Relaxed point defects in CdZn3Se4 (P-43m)

Each is one defect in a periodic cell, named by the atoms that it adds and removes. Nearby atoms may have rearranged, and its site needn't be the most stable one. Unless it was free, the lattice is the bulk crystal's, which may come from another functional.

One interstitial H atom (Cd6HSe24Zn18, charge +1), loosely relaxed in r2SCAN:
49
Lattice="-5.783 -5.783 5.783 -5.783 5.783 5.783 -5.783 0 -11.566" pbc="T T T"
Se -7.356 1.472 -7.242
Zn -8.532 -2.808 -5.918
Cd -5.742 0.001 -5.764
Zn -8.716 2.9 -5.746
Se -9.777 -4.494 -4.512
Se -7.283 -1.508 -4.276
Se -10.063 1.514 -4.265
H -10.437 -3.558 -3.56
Zn -8.662 0.018 -2.923
Zn -2.888 -0.019 -2.89
Zn -11.546 2.909 -2.909
Zn -5.769 2.866 -2.879
Zn -12.023 -2.503 -2.519
Se -13.027 1.488 -1.564
Se -7.295 -4.261 -1.509
Se -10.055 -1.53 -1.542
Se -4.271 -1.516 -1.513
Se -7.304 1.505 -1.517
Se -10.045 4.268 -1.511
Zn -8.69 -2.924 0.02
Cd -11.526 0.025 0.018
Cd -5.797 -0.018 -0.014
Zn -8.666 2.883 0.004
Se -10.045 -4.281 1.531
Se -13.022 -1.551 1.486
Se -7.322 -1.509 1.498
Se -1.534 -1.515 1.533
Se -10.04 1.521 1.524
Se -4.304 1.511 1.509
Se -7.296 4.267 1.513
Zn -5.816 -2.874 2.88
Zn -8.678 -0.007 2.898
Zn -2.943 0.004 2.858
Zn -11.556 2.886 2.892
Zn -5.799 2.888 2.897
Zn -14.321 -0.114 2.964
Se -7.322 -4.246 4.263
Se -10.07 -1.507 4.269
Se -4.283 -1.511 4.263
Se -7.304 1.511 4.275
Cd -5.901 5.723 5.714
Zn -8.739 -2.919 5.768
Cd -11.572 -0.004 5.791
Cd -5.768 0.022 5.769
Zn -8.682 2.886 5.779
Se -7.374 -1.453 7.247
Se -10.091 1.548 7.29
Zn -8.745 0.054 8.657
Se -10.055 -1.508 10.052

One interstitial H atom (Cd12HSe48Zn36, charge -1), relaxed in r2SCAN:
97
Lattice="5.783 11.566 5.783 5.783 5.783 -11.566 -5.783 11.566 -5.783" pbc="T T T"
Se 1.425 18.805 -15.758
Zn 2.854 17.308 -14.419
Se 1.49 15.768 -13.052
Se 4.187 18.809 -12.992
Se 4.278 24.667 -13.031
Cd 0.006 11.562 -11.567
Zn 2.903 14.416 -11.559
Cd 0.004 17.335 -11.569
Zn 2.854 20.248 -11.527
Se 4.269 10.05 -10.062
Se 7.253 13.097 -10.06
Se -1.518 15.832 -10.064
Se 4.261 15.833 -10.061
Se 4.278 21.619 -10.058
Se 7.276 24.608 -10.065
Se 1.528 13.053 -10.049
Se 1.49 18.846 -10.03
Zn 2.885 11.528 -8.662
Zn 0.008 14.455 -8.708
Zn 5.763 14.466 -8.68
Zn 2.886 17.327 -8.675
Zn 8.669 17.346 -8.677
Zn 5.775 20.228 -8.674
Zn 2.895 23.109 -8.68
Zn 5.775 25.982 -8.673
Zn 5.736 8.674 -8.644
Zn 8.617 11.655 -8.611
Se -1.475 13.024 -7.406
Se 4.245 7.276 -7.27
Se 1.501 10.025 -7.278
Se 7.272 10.058 -7.279
Se 4.27 13.069 -7.31
Se 1.508 15.824 -7.292
Se 7.291 15.83 -7.292
Se 4.265 18.845 -7.301
Se 1.506 21.607 -7.294
Se 7.293 21.606 -7.294
Se 4.251 24.624 -7.289
Cd -0.011 5.782 -5.767
Zn 2.868 8.65 -5.758
Cd -0.015 11.577 -5.764
Cd 5.77 11.575 -5.77
Zn 2.923 14.458 -5.79
Zn 8.669 14.461 -5.761
Cd 0.037 17.405 -5.807
Cd 5.789 17.354 -5.779
Zn 2.895 20.23 -5.791
Zn 8.67 20.222 -5.776
Zn -2.498 14.097 -5.401
H -1.371 13.151 -4.434
Se -1.524 10.021 -4.256
Se 4.272 10.036 -4.273
Se 1.619 13.031 -4.301
Se 7.291 13.073 -4.254
Se 4.284 15.841 -4.273
Se 10.055 15.824 -4.256
Se 7.298 18.849 -4.256
Se 4.282 21.594 -4.288
Se 1.516 7.261 -4.239
Se -1.541 16.058 -4.237
Se 1.545 18.862 -4.25
Zn -0.41 14.069 -3.309
Zn -0.009 8.647 -2.889
Zn 5.762 8.665 -2.882
Zn 2.915 11.542 -2.869
Zn 5.766 14.448 -2.884
Zn 8.672 17.322 -2.882
Zn 0.003 20.223 -2.891
Zn 5.772 20.224 -2.876
Zn 2.882 23.098 -2.92
Zn 0.05 2.928 -2.848
Zn 2.842 5.696 -2.834
Zn 2.85 17.276 -2.836
Se 1.438 15.716 -1.614
Se -1.498 7.254 -1.496
Se 4.246 7.287 -1.528
Se 1.505 10.041 -1.508
Se 4.276 13.068 -1.497
Se 7.283 15.825 -1.502
Se 4.255 18.837 -1.515
Se 1.515 21.604 -1.506
Se 1.616 4.134 -1.423
Cd 0.051 17.274 -0.07
Cd 0.069 5.705 -0.045
Zn 2.89 8.656 0.003
Cd 0.021 11.57 0.015
Cd 5.779 11.556 0.007
Zn 8.661 14.444 0.012
Zn 2.859 14.511 -0.05
Zn 2.894 20.212 0.013
Se 4.267 10.038 1.518
Se 1.526 13.09 1.513
Se 7.284 13.062 1.511
Se 4.273 15.812 1.52
Zn 2.898 17.337 2.881
Se 4.266 13.077 4.262
Cd 5.767 11.556 5.766

One interstitial H atom (Cd12HSe48Zn36, atomic moments summing to 0.6 μB), relaxed in r2SCAN:
97
Lattice="5.783 11.566 5.783 5.783 5.783 -11.566 -5.783 11.566 -5.783" pbc="T T T"
Zn 0.005 14.458 -14.457
Se 1.525 15.851 -13.094
Cd 0.005 11.575 -11.572
Zn 2.919 14.466 -11.6
Cd 0.012 17.379 -11.59
Zn 2.871 20.244 -11.571
Cd 5.793 11.55 -11.545
Se 4.17 10.137 -10.062
Se 1.526 13.111 -10.106
Se -1.502 15.846 -10.083
Se 4.279 15.837 -10.067
Se 1.518 18.86 -10.053
Se 4.27 21.618 -10.07
H 6.546 7.916 -9.462
Zn 2.82 11.618 -8.666
Zn 8.651 11.562 -8.667
Zn 0.045 14.486 -8.745
Zn 5.772 14.454 -8.672
Zn 2.898 17.341 -8.684
Zn 5.773 20.245 -8.68
Zn 2.896 23.125 -8.685
Zn 5.547 8.848 -8.522
Se -1.419 13.066 -7.409
Se 1.497 10.055 -7.297
Se 7.273 10.09 -7.258
Se 4.253 13.086 -7.298
Se 1.515 15.837 -7.307
Se 7.292 15.834 -7.295
Se 4.274 18.855 -7.311
Se 10.053 18.872 -7.292
Se 1.51 21.615 -7.306
Se 7.29 21.62 -7.308
Se 4.271 24.647 -7.307
Se 4.181 7.297 -7.232
Zn -2.74 14.477 -5.91
Cd 0.005 5.794 -5.783
Cd -0.015 11.574 -5.786
Cd 5.766 11.606 -5.754
Zn 2.882 14.456 -5.783
Zn 8.669 14.457 -5.777
Cd 0.003 17.349 -5.792
Cd 5.78 17.351 -5.784
Zn 2.896 20.233 -5.803
Zn 8.656 20.249 -5.783
Zn 2.838 8.686 -5.747
Se -3.847 12.723 -4.642
Se -1.417 9.957 -4.286
Se 4.26 10.056 -4.269
Se 1.51 13.073 -4.271
Se 7.299 13.097 -4.251
Se -1.517 15.84 -4.274
Se 4.268 15.831 -4.276
Se 10.06 15.848 -4.267
Se 1.525 18.846 -4.291
Se 7.296 18.861 -4.276
Se 4.284 21.607 -4.297
Se 1.525 7.259 -4.246
Zn 2.903 5.755 -2.888
Zn 0.044 8.615 -2.869
Zn 5.778 8.67 -2.903
Zn -2.748 11.453 -2.88
Zn 2.878 11.556 -2.885
Zn 0.004 14.455 -2.904
Zn 5.768 14.458 -2.881
Zn 2.885 17.338 -2.893
Zn 8.661 17.351 -2.894
Zn 0.008 20.214 -2.914
Zn 5.784 20.236 -2.902
Zn 2.903 23.107 -2.906
Se 1.536 21.565 -1.561
Se 1.522 4.254 -1.504
Se -1.5 7.271 -1.514
Se 4.267 7.29 -1.519
Se 1.509 10.045 -1.502
Se -1.514 13.081 -1.52
Se 4.262 13.07 -1.515
Se 1.506 15.834 -1.513
Se 7.291 15.833 -1.513
Se 4.276 18.847 -1.529
Se -1.517 18.862 -1.519
Zn 2.899 8.67 -0.001
Cd 0.009 11.581 0.003
Cd 5.79 11.569 -0.002
Zn 2.895 14.456 -0.008
Zn 8.674 14.454 -0.007
Cd 0.004 17.363 -0.003
Zn 2.905 20.225 -0.01
Se 1.513 7.298 1.514
Se 4.281 10.05 1.509
Se 1.522 13.085 1.519
Se 7.308 13.073 1.515
Se 4.28 15.83 1.505
Se 1.522 18.865 1.514
Zn 2.894 11.559 2.89
Zn 5.794 14.451 2.882
Zn 2.899 17.34 2.88
Cd 5.758 11.497 5.699

One interstitial Mg atom (Cd6MgSe24Zn18, charge +2), loosely relaxed in r2SCAN:
49
Lattice="-5.783 -5.783 5.783 -5.783 5.783 5.783 -5.783 0 -11.566" pbc="T T T"
Se -7.358 1.483 -7.309
Zn -8.688 -2.89 -5.958
Cd -5.698 0.093 -5.909
Zn -8.718 2.884 -5.815
Se -10.107 -4.336 -4.333
Se -7.261 -1.48 -4.32
Se -10.088 1.515 -4.312
Zn -11.739 -2.903 -2.92
Mg -8.688 -2.907 -2.905
Zn -2.883 -0.016 -2.89
Zn -8.688 0.151 -2.893
Zn -11.586 2.877 -2.936
Zn -5.793 2.882 -2.88
Se -13.083 1.483 -1.568
Se -7.267 -4.332 -1.479
Se -10.113 -1.488 -1.481
Se -4.248 -1.506 -1.492
Se -7.279 1.518 -1.493
Se -10.085 4.202 -1.507
Cd -5.777 -0.014 0.002
Zn -8.661 2.879 0.001
Cd -11.681 0.093 0.093
Zn -8.685 -2.905 0.154
Se -10.084 -4.305 1.543
Se -13.082 -1.574 1.48
Se -7.283 -1.506 1.523
Se -1.536 -1.526 1.52
Se -10.022 1.483 1.495
Se -4.293 1.516 1.498
Se -7.32 4.247 1.52
Zn -2.936 -0.01 2.839
Zn -5.798 -2.909 2.889
Zn -14.477 -0.175 2.88
Zn -8.658 -0.013 2.904
Zn -11.411 2.883 2.896
Zn -5.799 2.863 2.891
Se -10.051 -1.531 4.235
Se -4.306 -1.498 4.235
Se -4.268 4.257 4.234
Se -7.32 -4.26 4.253
Se -7.311 1.509 4.265
Cd -5.917 5.648 5.645
Zn -8.704 -2.914 5.771
Cd -5.813 -0.009 5.756
Zn -8.668 2.869 5.782
Cd -11.46 -0.136 5.887
Se -7.337 -1.504 7.254
Se -10.069 1.529 7.288
Zn -8.715 -0.008 8.634

One interstitial Mg atom (Cd6MgSe24Zn18), loosely relaxed in r2SCAN:
49
Lattice="-5.783 -5.783 5.783 -5.783 5.783 5.783 -5.783 0 -11.566" pbc="T T T"
Se -7.251 1.376 -7.468
Se -10.027 4.242 -7.247
Zn -8.766 -2.699 -6.055
Zn -8.762 2.566 -5.952
Cd -5.659 -0.026 -5.921
Cd -11.519 5.765 -5.737
Se -10.403 -3.757 -4.535
Se -7.268 -1.54 -4.3
Se -10.09 1.381 -4.289
Se -12.997 4.202 -4.277
Mg -8.256 -3.93 -3.312
Zn -8.714 -0.088 -2.856
Zn -2.681 0.005 -2.903
Zn -11.49 2.824 -2.875
Zn -5.521 -2.697 -2.784
Zn -11.702 -2.638 -2.782
Zn -5.61 2.562 -2.815
Se -9.89 4.227 -1.648
Se -7.284 1.393 -1.486
Se -13.1 1.546 -1.493
Se -10.204 -1.325 -1.368
Se -4.084 -1.347 -1.427
Se -7.038 -3.774 -1.157
Zn -8.655 2.833 -0.04
Zn -8.809 -2.665 0.124
Cd -5.805 -0.059 0.078
Cd -12.135 0.193 0.567
Se -12.749 -2.325 1.178
Se -4.277 1.564 1.45
Se -9.889 -4.432 1.47
Se -10.084 1.568 1.53
Se -7.247 4.206 1.48
Se -7.365 -1.405 1.649
Zn -13.987 -0.673 2.42
Zn -2.855 0.01 2.669
Zn -5.817 -2.849 2.885
Zn -5.751 2.888 2.907
Zn -8.731 0.101 2.952
Se -4.323 -1.323 4.087
Se -10.114 -1.522 4.218
Se -7.239 -4.236 4.304
Se -7.305 1.557 4.289
Zn -8.697 -2.843 5.74
Cd -5.875 -0.057 5.776
Cd -11.595 -0.016 5.753
Zn -8.658 2.883 5.822
Se -7.464 -1.407 7.315
Se -10.109 1.545 7.301
Zn -8.761 0.087 8.712

One interstitial Mg atom (Cd6MgSe24Zn18, charge -2), relaxed in r2SCAN:
49
Lattice="-5.783 -5.783 5.783 -5.783 5.783 5.783 -5.783 0 -11.566" pbc="T T T"
Se -7.37 1.498 -7.256
Zn -7.89 -2.803 -6.67
Cd -6.587 -0.745 -6.032
Cd -11.412 -0.159 -5.774
Zn -8.602 2.916 -5.765
Se -4.397 1.354 -4.425
Se -9.904 1.439 -4.329
Se -12.953 4.29 -4.263
Se -10.296 -4.41 -3.991
Mg -8.266 -2.897 -3.95
Se -6.778 -0.97 -3.381
Zn -2.975 0.049 -2.963
Zn -5.754 2.777 -3.004
Zn -11.372 2.89 -2.966
Zn -11.659 -2.846 -2.718
Zn -8.774 0.146 -2.537
Se -12.725 1.069 -2.109
Se -7.322 -4.27 -1.48
Se -15.801 -1.505 -1.524
Se -10.192 -1.439 -1.376
Se -10.04 4.238 -1.39
Se -4.025 -1.523 -1.336
Se -7.29 1.717 -1.328
Cd -5.8 -0.036 -0.086
Zn -8.85 -2.929 0.004
Zn -8.685 2.968 0.184
Cd -12.537 0.988 0.602
Se -7.346 -1.541 1.405
Se -13.028 -1.52 1.504
Se -4.285 1.479 1.469
Se -9.986 1.454 1.577
Se -7.236 4.307 1.612
Zn -5.846 -2.904 2.737
Zn -8.599 -0.043 2.893
Zn -2.904 -0.021 2.884
Zn -5.731 2.853 2.922
Zn -14.464 -0.15 2.961
Zn -11.299 2.825 3.107
Se -4.303 -1.659 4.093
Se -7.302 -4.286 4.17
Se -10.042 -1.576 4.196
Se -7.172 1.415 4.312
Cd -5.765 -5.729 5.694
Zn -8.694 -2.98 5.696
Cd -11.573 -0.104 5.706
Zn -8.475 2.82 5.867
Se -7.289 -1.667 7.163
Se -10.069 1.465 7.179
Zn -8.728 -0.137 8.446

One interstitial Mg atom (Cd6MgSe24Zn18, charge -1, atomic moments summing to 0.5 μB), relaxed in r2SCAN:
49
Lattice="-5.783 -5.783 5.783 -5.783 5.783 5.783 -5.783 0 -11.566" pbc="T T T"
Se -7.264 1.41 -7.456
Se -10.048 4.248 -7.278
Zn -8.763 -2.776 -5.964
Cd -5.687 -0.005 -5.915
Zn -8.782 2.614 -5.948
Cd -11.532 5.737 -5.722
Se -10.254 -3.95 -4.362
Se -7.277 -1.496 -4.326
Se -10.112 1.399 -4.302
Se -13.047 4.187 -4.271
Mg -8.125 -4.033 -3.019
Zn -5.434 -2.57 -2.933
Zn -8.71 -0.057 -2.86
Zn -2.577 0.055 -2.95
Zn -5.549 2.633 -2.878
Zn -11.61 2.743 -2.862
Zn -11.656 -2.659 -2.813
Se -10.06 4.107 -1.598
Se -3.988 -1.28 -1.488
Se -7.25 1.438 -1.525
Se -13.184 1.464 -1.497
Se -10.229 -1.275 -1.388
Se -6.812 -3.344 -1.037
Cd -5.802 -0.095 0.013
Zn -8.658 2.828 -0.018
Zn -8.819 -2.54 0.126
Cd -12.307 0.326 0.752
Se -12.786 -2.231 1.161
Se -9.837 -4.395 1.408
Se -7.203 4.242 1.409
Se -10.055 1.534 1.533
Se -4.275 1.515 1.454
Se -7.336 -1.351 1.706
Zn -2.866 -0.014 2.735
Zn -5.722 -2.901 2.788
Zn -5.749 2.906 2.857
Zn -13.729 -0.905 2.965
Zn -8.715 0.109 3.026
Se -4.308 -1.401 4.135
Se -7.159 -4.208 4.306
Se -10.055 -1.541 4.264
Se -7.289 1.606 4.297
Cd -12.241 -0.171 5.016
Cd -5.875 -0.052 5.737
Zn -8.661 -2.885 5.768
Zn -8.735 2.852 5.849
Se -10.223 1.406 7.134
Se -7.421 -1.429 7.306
Zn -8.84 0.1 8.613

One interstitial F atom (Cd6FSe24Zn18, charge +1), loosely relaxed in r2SCAN:
49
Lattice="-5.783 -5.783 5.783 -5.783 5.783 5.783 -5.783 0 -11.566" pbc="T T T"
Se -7.267 -1.487 -10.031
Se -7.282 1.539 -7.349
Se -10.098 -1.55 -7.244
Zn -8.395 -2.77 -5.903
Cd -5.737 0.041 -5.858
Zn -8.66 2.888 -5.799
Se -10.372 -3.753 -4.764
Se -7.211 -1.461 -4.276
Se -10.016 1.508 -4.301
F -9.987 -5.089 -3.45
Zn -11.756 -2.647 -2.892
Zn -8.657 0.003 -2.91
Zn -2.935 -0.03 -2.94
Zn -11.497 2.893 -2.939
Zn -5.764 2.855 -2.905
Se -10.038 -1.536 -1.569
Se -13.006 1.501 -1.57
Se -7.28 -4.251 -1.525
Se -15.831 -1.489 -1.497
Se -4.267 -1.513 -1.513
Se -7.283 1.497 -1.522
Se -10.028 4.156 -1.425
Cd -0.156 -0.033 -0.165
Zn -8.678 -2.9 -0.002
Cd -11.501 0.001 -0.025
Cd -5.775 -0.005 -0.01
Zn -8.625 2.81 0.067
Se -10.051 -4.273 1.478
Se -13.017 -1.541 1.466
Se -7.32 -1.484 1.492
Se -10.044 1.479 1.54
Se -4.293 1.493 1.548
Se -7.275 4.272 1.515
Zn -5.86 -2.872 2.876
Zn -8.681 -0.018 2.921
Zn -2.89 -0.001 2.89
Zn -11.525 2.889 2.874
Zn -5.789 2.897 2.91
Zn -14.169 -0.317 3.179
Se -7.415 -4.229 4.209
Se -10.095 -1.507 4.267
Se -7.31 1.531 4.273
Zn -8.763 -2.892 5.789
Cd -11.548 0.029 5.806
Cd -5.806 0.051 5.784
Zn -8.662 2.919 5.786
Se -7.445 -1.385 7.243
Se -10.086 1.595 7.303
Zn -8.767 0.085 8.682

One interstitial F atom (Cd6FSe24Zn18, atomic moments summing to 0.7 μB), loosely relaxed in r2SCAN:
49
Lattice="-5.783 -5.783 5.783 -5.783 5.783 5.783 -5.783 0 -11.566" pbc="T T T"
Se -7.259 1.562 -7.343
Zn -8.511 -2.682 -5.95
Cd -5.719 0.019 -5.891
Zn -8.659 2.888 -5.805
Se -10.409 -3.619 -4.802
Se -7.226 -1.454 -4.289
Se -10.023 1.51 -4.296
Se -13.032 4.277 -4.273
F -10.25 -5.438 -3.295
Zn -11.659 -2.713 -2.91
Zn -8.657 0.001 -2.908
Zn -2.909 -0.004 -2.932
Zn -11.499 2.891 -2.9
Zn -5.77 2.863 -2.904
Se -7.35 -4.28 -1.56
Se -13.063 1.534 -1.553
Se -15.825 -1.472 -1.49
Se -10.047 -1.487 -1.527
Se -4.26 -1.519 -1.532
Se -7.263 1.477 -1.512
Se -10.023 4.028 -1.308
Zn -8.685 -2.893 -0.014
Cd -11.565 0.025 -0.011
Cd -5.741 -0.012 0
Zn -8.589 2.74 0.137
Se -10.056 -4.272 1.476
Se -13.046 -1.54 1.493
Se -7.321 -1.48 1.487
Se -4.257 1.557 1.481
Se -7.259 4.273 1.525
Se -10.06 1.445 1.583
Zn -2.83 0.077 2.805
Zn -5.833 -2.854 2.872
Zn -8.669 -0.025 2.944
Zn -11.567 2.879 2.884
Zn -5.748 2.913 2.907
Zn -14.352 -0.328 3.135
Se -4.262 -1.399 4.139
Se -7.343 -4.258 4.218
Se -10.084 -1.514 4.273
Se -7.281 1.534 4.265
Cd -5.801 -5.758 5.767
Zn -8.666 -2.862 5.755
Cd -11.583 0.035 5.762
Cd -5.767 0.01 5.762
Zn -8.648 2.918 5.778
Se -7.406 -1.372 7.27
Se -10.099 1.584 7.269
Zn -8.764 0.092 8.668

One interstitial F atom (Cd12FSe48Zn36, charge -1), relaxed in r2SCAN:
97
Lattice="5.783 11.566 5.783 5.783 5.783 -11.566 -5.783 11.566 -5.783" pbc="T T T"
Se 1.379 18.884 -15.813
Zn 0.052 14.478 -14.446
Se 1.594 15.883 -13.157
Se 4.283 24.675 -13.053
Se 4.253 18.891 -12.938
Zn 2.895 8.672 -11.566
Cd 0.016 11.578 -11.568
Zn -2.876 14.469 -11.563
Zn 2.89 14.477 -11.62
Cd 0.063 17.34 -11.629
Zn 2.863 20.283 -11.505
Se 4.252 10.08 -10.064
Se 1.534 13.101 -10.078
Se 7.281 13.103 -10.064
Se 4.265 15.832 -10.065
Se -1.481 15.867 -10.094
Se 1.495 18.861 -10.033
Se 4.278 21.653 -10.033
Zn 2.903 5.779 -8.67
Zn 0.008 8.679 -8.656
Zn 2.864 11.569 -8.676
Zn 0.006 14.472 -8.716
Zn 5.77 14.467 -8.685
Zn 2.891 17.338 -8.687
Zn 5.783 20.248 -8.679
Zn 2.908 23.156 -8.652
Zn 5.718 8.709 -8.647
Zn 8.656 11.634 -8.643
Se -1.49 13.07 -7.401
Se 4.247 7.301 -7.27
Se 1.493 10.074 -7.275
Se 7.286 10.072 -7.288
Se 4.275 13.077 -7.313
Se 1.516 15.835 -7.297
Se 7.3 15.837 -7.302
Se 4.272 18.857 -7.312
Se 1.512 21.623 -7.3
Se 7.301 21.618 -7.3
Se 4.291 24.669 -7.291
Cd -0.002 5.788 -5.779
Zn 2.859 8.678 -5.773
Cd 5.776 11.578 -5.776
Zn 2.921 14.459 -5.791
Zn 8.673 14.467 -5.765
Cd 0.027 17.386 -5.801
Cd 5.799 17.367 -5.789
Zn 2.899 20.237 -5.8
Cd -0.045 11.622 -5.737
Zn -2.723 14.304 -5.611
Se 1.525 7.27 -4.254
Se -1.491 9.954 -4.286
Se 4.275 10.046 -4.275
F -1.436 13.016 -4.339
Se 1.617 13.065 -4.282
Se 7.292 13.082 -4.256
Se 4.292 15.849 -4.283
Se 10.061 15.829 -4.259
Se -1.521 15.986 -4.252
Se 1.542 18.867 -4.266
Se 7.308 18.864 -4.262
Se 4.29 21.602 -4.295
Zn -0.164 14.303 -3.053
Zn -2.729 11.73 -3.042
Zn 0.041 2.924 -2.865
Zn 2.887 5.731 -2.879
Zn 0.005 8.639 -2.886
Zn 5.766 8.669 -2.885
Zn 2.921 11.56 -2.882
Zn 5.774 14.46 -2.883
Zn 2.874 17.302 -2.875
Zn 0.017 20.243 -2.894
Zn 2.908 23.122 -2.931
Se 1.467 15.766 -1.583
Se 1.597 4.2 -1.463
Se -1.495 7.262 -1.501
Se 4.255 7.292 -1.523
Se 1.513 10.055 -1.519
Se 4.282 13.08 -1.495
Se 7.294 15.837 -1.51
Se 4.266 18.841 -1.533
Se 1.532 21.621 -1.517
Cd 0.03 17.306 -0.051
Cd 0.057 5.736 -0.025
Zn 2.892 8.677 -0.012
Cd 0.024 11.563 0.022
Cd 5.793 11.573 0.009
Zn 2.873 14.489 -0.031
Zn 2.895 20.205 -0.001
Se 4.278 10.05 1.51
Se 1.532 13.094 1.512
Se 7.299 13.089 1.503
Se 4.278 15.822 1.51
Se 1.502 18.831 1.502
Zn 2.9 11.569 2.882
Zn 2.906 17.343 2.878
Se 4.276 13.087 4.252
Cd 5.768 11.554 5.763

One interstitial B atom (BCd6Se24Zn18, charge +3), relaxed in r2SCAN:
49
Lattice="-5.783 -5.783 5.783 -5.783 5.783 5.783 -5.783 0 -11.566" pbc="T T T"
Se -7.278 -1.48 -10.006
Se -7.377 1.466 -7.266
Zn -8.654 -2.894 -6.009
Cd -5.656 0.129 -5.921
Zn -8.727 2.904 -5.808
Se -10.088 1.534 -4.318
Se -4.31 1.457 -4.191
Se -9.889 -4.117 -4.109
Se -7.447 -1.683 -4.101
Zn -11.811 -2.899 -2.901
B -8.677 -2.901 -2.893
Zn -8.677 0.221 -2.892
Zn -11.56 2.885 -2.93
Zn -5.796 2.887 -2.857
Zn -2.859 -0.004 -2.835
Se -7.468 -4.117 -1.674
Se -9.907 -1.684 -1.682
Se -13.046 1.462 -1.592
Se -4.221 -1.502 -1.466
Se -7.268 1.536 -1.466
Se -10.081 4.193 -1.471
Cd -5.774 -0.022 0.013
Zn -8.623 2.904 0.027
Cd -11.69 0.136 0.132
Zn -8.703 -2.898 0.225
Se -13.049 -1.581 1.467
Se -7.279 -1.499 1.544
Se -9.973 1.469 1.484
Se -4.294 1.531 1.499
Se -7.309 4.298 1.532
Zn -2.95 0.009 2.847
Zn -5.786 -2.898 2.89
Zn -14.459 -0.225 2.891
Zn -8.619 0.006 2.933
Zn -11.327 2.879 2.902
Zn -5.786 2.881 2.895
Se -10.072 -1.484 4.222
Se -4.291 -1.499 4.233
Se -7.303 -4.218 4.284
Se -7.278 1.529 4.288
Cd -5.938 5.653 5.631
Zn -8.739 -2.883 5.765
Cd -5.793 -0.022 5.765
Zn -8.611 2.902 5.801
Cd -11.408 -0.133 5.936
Se -7.349 -1.498 7.243
Se -10.047 1.567 7.283
Zn -8.709 -0.004 8.618
Se -10.041 -1.484 10.035

One interstitial B atom (BCd6Se24Zn18, charge +1), relaxed in r2SCAN:
49
Lattice="-5.783 -5.783 5.783 -5.783 5.783 5.783 -5.783 0 -11.566" pbc="T T T"
Se -7.262 1.44 -7.281
Zn -8.704 -2.89 -6.137
Zn -8.662 2.809 -5.816
Cd -5.82 -0.082 -5.735
Se -13.048 -1.574 -4.296
Se -10.021 1.452 -4.287
Se -12.992 4.327 -4.299
Se -9.907 -4.142 -4.124
Se -7.458 -1.672 -4.1
B -7.821 -3.756 -3.736
Zn -11.545 2.838 -2.991
Zn -2.791 0.016 -2.904
Zn -5.754 2.78 -2.906
Zn -11.538 -2.776 -2.727
Zn -8.852 -0.066 -2.708
Se -7.461 -4.14 -1.663
Se -13.092 1.469 -1.697
Se -15.776 -1.529 -1.532
Se -7.285 1.454 -1.526
Se -4.164 -1.42 -1.449
Se -10.141 4.138 -1.427
Se -10.335 -1.295 -1.256
Zn -8.874 -2.776 -0.047
Cd -17.233 0.004 -0.039
Cd -5.806 0.001 0.041
Zn -8.576 2.858 -0.009
Cd -12.259 0.691 0.682
Se -7.23 4.328 1.437
Se -10.041 -4.36 1.493
Se -13.064 -1.668 1.508
Se -7.308 -1.579 1.461
Se -9.89 1.484 1.518
Se -4.254 1.524 1.488
Zn -5.775 -2.93 2.801
Zn -2.859 0.022 2.837
Zn -14.497 -0.357 2.929
Zn -8.583 -0.06 2.898
Zn -11.214 2.927 2.911
Zn -5.751 2.918 2.856
Se -10.031 -1.561 4.204
Se -4.333 -1.452 4.155
Se -7.244 1.523 4.239
Se -7.209 -4.263 4.282
Cd -11.516 0.004 5.637
Zn -8.657 -2.91 5.759
Cd -5.799 -0.003 5.795
Zn -8.574 2.905 5.768
Se -10.043 1.515 7.181
Zn -8.694 -0.057 8.543

One interstitial B atom (BCd6Se24Zn18, charge -1), relaxed in r2SCAN:
49
Lattice="-5.783 -5.783 5.783 -5.783 5.783 5.783 -5.783 0 -11.566" pbc="T T T"
Se -7.42 1.395 -7.203
B -9.073 -3.308 -6.779
Cd -10.635 -4.91 -6.384
Cd -11.305 -0.258 -5.949
Cd -5.898 -0.122 -5.727
Zn -8.737 2.858 -5.735
Zn -8.679 -2.901 -4.868
Se -12.753 4.42 -4.554
Se -12.915 -1.685 -4.402
Se -10.066 1.39 -4.28
Se -4.337 1.433 -4.258
Se -7.17 -1.395 -3.788
Se -10.186 -4.493 -3.708
Zn -11.59 2.924 -3.06
Zn -2.908 -0.064 -2.87
Zn -5.815 2.86 -2.901
Zn -11.673 -2.955 -2.665
Zn -8.773 0.063 -2.663
Se -13.195 1.528 -1.827
Se -15.773 -1.563 -1.56
Se -4.14 -1.588 -1.38
Se -10.237 -1.429 -1.351
Se -7.311 1.562 -1.399
Se -7.328 -4.34 -1.34
Se -10.158 4.061 -1.348
Zn -8.804 -2.901 0.031
Cd -5.735 -0.026 -0.022
Cd -11.844 0.185 0.027
Zn -8.721 2.81 0.173
Se -7.38 -1.481 1.42
Se -4.22 1.49 1.474
Se -13.154 -1.514 1.576
Se -10.164 1.456 1.628
Se -7.288 4.19 1.589
Zn -2.687 -0.082 2.635
Zn -5.878 -2.973 2.651
Zn -8.696 -0.048 2.925
Zn -5.736 2.806 2.941
Zn -14.497 -0.194 3.203
Zn -11.504 2.82 3.18
Se -4.15 -1.668 3.833
Se -7.274 -4.331 4.17
Se -10.054 -1.59 4.266
Se -7.191 1.352 4.295
Zn -8.613 -2.999 5.7
Cd -11.549 -0.124 5.827
Zn -8.426 2.853 5.877
Se -9.981 1.429 7.187
Zn -8.595 -0.214 8.448
